Relaxed surfaces of BiSb3ZrSc3Ir4 (P-43m)

Miller indices refer to the conventional cell with roughly a = 6.4 Å. A slab's termination, or an adsorbate's site, needn't be the most stable one. Unless it was free, the lattice is the bulk crystal's, which may come from another functional.

A (111) slab (3 Bi, 12 Ir, 9 Sb, 9 Sc and 3 Zr atoms), relaxed in r2SCAN with the first 12 atoms held:
36
Lattice="8.9839 0 0 4.4919 7.7803 0 0 0 24.1691" pbc="T T F"
Zr 0 0 11.168
Sc 4.492 0 11.168
Sc 2.246 3.89 11.168
Sc 6.738 3.89 11.168
Ir 2.187 1.263 12.06
Ir 6.797 1.263 12.06
Ir 4.492 5.255 12.06
Ir 8.984 5.187 12.157
Bi 4.492 2.593 13.001
Sb 8.984 2.593 13.001
Sb 6.738 6.484 13.001
Sb 11.23 6.484 13.001
Zr 4.492 2.593 7.628
Sc 8.984 2.537 7.671
Sc 6.689 6.512 7.671
Sc 11.278 6.512 7.671
Ir 0 0 8.5
Ir 4.492 0.104 8.502
Ir 2.336 3.838 8.502
Ir 6.648 3.838 8.502
Sb 2.238 1.292 9.332
Sb 6.746 1.292 9.332
Sb 4.492 5.196 9.332
Bi 8.984 5.187 9.265
Sc 2.226 1.285 14.801
Sc 6.758 1.285 14.801
Sc 4.492 5.21 14.801
Zr 8.984 5.187 14.807
Ir 8.984 2.653 15.717
Ir 6.789 6.454 15.717
Ir 11.179 6.454 15.717
Ir 4.492 2.593 15.811
Sb 4.492 0.027 16.478
Sb 2.269 3.877 16.478
Sb 6.715 3.877 16.478
Bi 0 0 16.618

A (100) slab (2 Bi, 8 Ir, 6 Sb, 6 Sc and 2 Zr atoms), relaxed in r2SCAN with the first 12 atoms held:
24
Lattice="6.3526 0 0 0 6.3526 0 0 0 26.0753" pbc="T T F"
Sc 0 0 10.676
Sb 3.176 0 10.676
Sb 0 3.176 10.676
Zr 3.176 3.176 10.676
Ir 4.723 1.63 12.223
Ir 1.63 4.723 12.223
Bi 0 0 13.853
Sc 3.176 0 13.853
Sc 0 3.176 13.853
Sb 3.176 3.176 13.853
Ir 1.63 1.63 15.482
Ir 4.723 4.723 15.482
Bi 0 0 7.404
Sb 3.176 3.176 7.494
Sc 3.176 0 7.625
Sc 0 3.176 7.625
Ir 1.62 1.62 9.093
Ir 4.732 4.732 9.093
Sc 0 0 17.015
Sb 3.176 0 17.012
Sb 0 3.176 17.012
Zr 3.176 3.176 17.039
Ir 4.744 1.608 18.349
Ir 1.608 4.744 18.349

A (110) slab (3 Bi, 12 Ir, 9 Sb, 9 Sc and 3 Zr atoms), relaxed in r2SCAN with the first 12 atoms held:
36
Lattice="6.3526 0 0 0 8.9839 0 0 0 26.2888" pbc="T T F"
Sb 0 0 11.992
Zr 3.176 0 11.992
Ir 4.723 2.187 11.992
Bi 0 4.492 11.992
Sc 3.176 4.492 11.992
Ir 4.723 6.797 11.992
Ir 1.63 0 14.179
Sc 0 2.246 14.238
Sb 3.176 2.246 14.238
Sc 0 6.738 14.238
Sb 3.176 6.738 14.238
Ir 1.63 4.492 14.297
Bi 0.029 0 7.298
Sb 0.056 4.492 7.421
Sc 3.242 0 7.638
Zr 3.244 4.492 7.562
Ir 4.783 2.316 7.698
Ir 4.783 6.667 7.698
Ir 1.683 4.492 9.617
Ir 1.65 0 9.745
Sc 6.343 2.231 9.726
Sc 6.343 6.753 9.726
Sb 3.179 2.256 9.789
Sb 3.179 6.728 9.789
Bi 6.337 0 16.43
Sb 6.335 4.492 16.449
Sc 3.146 0 16.48
Zr 3.147 4.492 16.498
Ir 4.745 2.305 16.554
Ir 4.745 6.679 16.554
Ir 1.723 0 18.598
Sc 0.068 2.236 18.605
Ir 1.652 4.492 18.557
Sc 0.068 6.748 18.605
Sb 3.124 2.246 18.776
Sb 3.124 6.738 18.776

A (221) slab (5 Bi, 20 Ir, 15 Sb, 15 Sc and 5 Zr atoms), relaxed in r2SCAN with the first 20 atoms held:
60
Lattice="8.9839 0 0 4.4919 13.4758 0 0 0 25.5876" pbc="T T F"
Ir 2.187 2.955 11.192
Ir 6.797 2.955 11.192
Bi 4.492 4.492 11.735
Sb 8.984 4.492 11.735
Sc 6.738 11.23 11.735
Sc 11.23 11.23 11.735
Ir 4.492 12.786 12.223
Ir 8.984 12.747 12.334
Sb 2.246 0.749 12.794
Sb 6.738 0.749 12.794
Sc 4.492 7.487 12.794
Zr 8.984 7.487 12.794
Ir 6.797 8.945 13.309
Ir 11.171 8.945 13.309
Sc 2.246 3.743 13.853
Sc 6.738 3.743 13.853
Bi 4.492 10.481 13.853
Sb 8.984 10.481 13.853
Ir 8.984 5.3 14.34
Ir 4.492 5.26 14.451
Sc 6.733 12.86 7.751
Sc 11.234 12.86 7.751
Ir 8.984 0.791 8.202
Ir 4.492 0.866 8.208
Sb 2.248 2.317 8.486
Sb 6.736 2.317 8.486
Zr 4.492 9.018 8.681
Sc 8.984 8.986 8.742
Ir 6.653 10.459 9.186
Ir 11.315 10.459 9.186
Sb 4.492 11.989 9.616
Bi 8.984 11.964 9.623
Sc 2.228 5.217 9.698
Sc 6.756 5.217 9.698
Ir 8.984 6.748 10.244
Ir 4.492 6.862 10.208
Sc 4.492 1.489 10.69
Zr 8.984 1.491 10.668
Sb 6.75 8.2 10.656
Sb 11.217 8.2 10.656
Sb 2.251 6.703 14.836
Sb 6.733 6.703 14.836
Sc 8.984 0.016 14.889
Zr 8.984 13.47 14.908
Ir 2.298 1.423 15.438
Ir 6.686 1.423 15.438
Sb 4.492 2.966 15.94
Sc 6.767 9.65 15.926
Sc 11.201 9.65 15.926
Bi 8.984 2.962 16.023
Ir 8.984 11.245 16.45
Ir 4.492 11.185 16.564
Sb 6.701 12.624 16.821
Sb 11.267 12.624 16.821
Zr 4.492 5.969 16.926
Sc 8.984 6.013 16.875
Ir 6.669 7.518 17.35
Ir 11.299 7.518 17.35
Sb 4.492 8.911 17.933
Bi 8.984 8.878 18.099
